Relaxed structures: Immm RbO(001) on I4/mmm K2MgH4(001)

2 cells of RbO(001) on 3 of K2MgH4(001), with [100] along [010]; the film is strained by +0.5% and −3.7% in the plane and +0.9% along its normal. The learned potential PET-MAD placed the film on the substrate, for up to three pairs of terminations. DFT then relaxed up to 6 Å on each side of the interface, with the rest of the substrate held and the rest of the film rigid, and the same atoms of each slab alone.

The interface (36 H, 18 K, 9 Mg, 24 O and 24 Rb atoms), relaxed in r2SCAN+rVV10:
111
Lattice="3.9862 0 0 0 11.9585 0 0 0 56" pbc="T T F"
H 3.979 3.982 7.618
H 3.979 7.968 7.618
H 3.979 11.954 7.618
K 1.99 1.988 7.654
K 1.99 5.974 7.654
K 1.99 9.96 7.654
H 1.991 0.004 9.608
Mg 3.985 0 9.592
H 0.003 1.993 9.612
H 1.991 3.99 9.608
Mg 3.985 3.986 9.592
H 0.003 5.979 9.612
H 1.991 7.976 9.608
Mg 3.985 7.973 9.592
H 0.003 9.966 9.612
K 1.987 1.989 11.528
K 1.987 5.975 11.528
K 1.987 9.961 11.528
H 3.983 -0.001 11.596
H 3.983 3.985 11.596
H 3.983 7.971 11.596
K 0 0 14.348
H 1.993 1.993 14.298
K 0 3.986 14.348
H 1.993 5.979 14.298
K 0 7.972 14.348
H 1.993 9.965 14.298
H 1.993 0 16.297
H 0 1.993 16.297
Mg 1.993 1.993 16.297
H 1.993 3.986 16.297
H 0 5.979 16.297
Mg 1.993 5.979 16.297
H 1.993 7.972 16.297
H 0 9.965 16.297
Mg 1.993 9.965 16.297
K 0 0 18.246
K 0 3.986 18.246
K 0 7.972 18.246
H 1.993 1.993 18.296
H 1.993 5.979 18.296
H 1.993 9.965 18.296
H 0.001 0.018 20.991
H 0.001 3.989 21.011
H 0.001 7.968 20.984
K 1.994 9.974 21.029
K 1.994 2.007 21.058
K 1.994 5.972 21.052
Mg 0.001 0.011 22.978
H 1.994 0.001 22.984
H 0.001 1.992 23.011
Mg 0.001 3.989 23.006
H 1.995 3.994 23.005
H 0.001 5.993 23.002
Mg 0.001 7.975 22.967
H 1.994 7.982 22.975
H 0.001 9.97 22.954
K 1.994 9.963 24.847
K 1.995 1.951 25.006
H 0.001 3.995 24.96
K 1.995 6.041 24.967
H 0.001 8.021 24.96
H 0.001 11.915 24.969
Rb 3.98 10.112 27.72
Rb 0.007 4.185 27.787
O 2.001 3.384 29.302
O 2.001 4.886 29.338
O 1.987 9.355 29.275
O 1.987 10.858 29.281
Rb 2.012 1.131 30.889
Rb 2.015 7.125 30.898
Rb 0.009 4.12 31.125
Rb 3.982 10.103 31.089
O 0.022 0.38 32.741
O 0.023 1.879 32.739
O 0.024 6.368 32.743
O 0.024 7.868 32.745
Rb 2.018 1.135 34.512
Rb 0.024 4.125 34.521
Rb 2.018 7.114 34.512
Rb 0.024 10.104 34.521
O 2.015 3.373 36.29
O 2.019 4.876 36.29
O 2.015 9.352 36.29
O 2.019 10.855 36.29
Rb 2.017 1.135 38.067
Rb 0.025 4.125 38.058
Rb 2.017 7.114 38.067
Rb 0.025 10.104 38.058
O 0.022 0.383 39.836
O 0.026 1.886 39.835
O 0.022 6.362 39.836
O 0.026 7.866 39.835
Rb 2.018 1.135 41.604
Rb 0.024 4.125 41.612
Rb 2.018 7.114 41.604
Rb 0.024 10.104 41.612
O 2.013 3.369 43.366
O 2.016 4.873 43.368
O 2.013 9.348 43.366
O 2.016 10.853 43.368
Rb 2.013 1.135 45.043
Rb 2.013 7.114 45.043
Rb 0.023 4.122 45.219
Rb 0.023 10.102 45.219
O 0.016 0.377 46.811
O 0.016 1.888 46.813
O 0.016 6.356 46.811
O 0.016 7.867 46.813
Rb 2.008 1.125 48.436
Rb 2.008 7.105 48.436

The strained slab of Immm RbO(001) alone (24 O and 24 Rb atoms), relaxed in r2SCAN+rVV10:
48
Lattice="3.9862 0 0 0 11.9585 0 0 0 34.56" pbc="T T F"
Rb 0.011 4.136 6.932
Rb 3.977 10.111 6.93
O 2.005 3.377 8.508
O 2.005 4.881 8.514
O 1.984 9.355 8.507
O 1.984 10.859 8.511
Rb 2.014 1.137 10.114
Rb 2.017 7.117 10.115
Rb 0.013 4.125 10.311
Rb 3.981 10.104 10.309
O 0.025 0.387 11.971
O 0.025 1.884 11.97
O 0.027 6.367 11.971
O 0.026 7.864 11.971
Rb 2.022 1.136 13.731
Rb 0.028 4.126 13.74
Rb 2.022 7.116 13.731
Rb 0.028 10.105 13.74
O 2.019 3.374 15.509
O 2.023 4.878 15.509
O 2.019 9.353 15.509
O 2.023 10.857 15.509
Rb 2.021 1.136 17.286
Rb 0.029 4.126 17.277
Rb 2.021 7.116 17.286
Rb 0.029 10.105 17.277
O 0.026 0.384 19.055
O 0.03 1.888 19.055
O 0.026 6.364 19.055
O 0.03 7.867 19.055
Rb 2.022 1.136 20.823
Rb 0.028 4.126 20.832
Rb 2.022 7.116 20.823
Rb 0.028 10.105 20.832
O 2.017 3.37 22.585
O 2.019 4.875 22.588
O 2.017 9.35 22.585
O 2.019 10.854 22.588
Rb 2.017 1.137 24.263
Rb 2.017 7.116 24.263
Rb 0.027 4.124 24.438
Rb 0.027 10.103 24.438
O 0.02 0.379 26.03
O 0.02 1.89 26.033
O 0.02 6.358 26.03
O 0.02 7.869 26.033
Rb 2.012 1.127 27.655
Rb 2.012 7.106 27.655
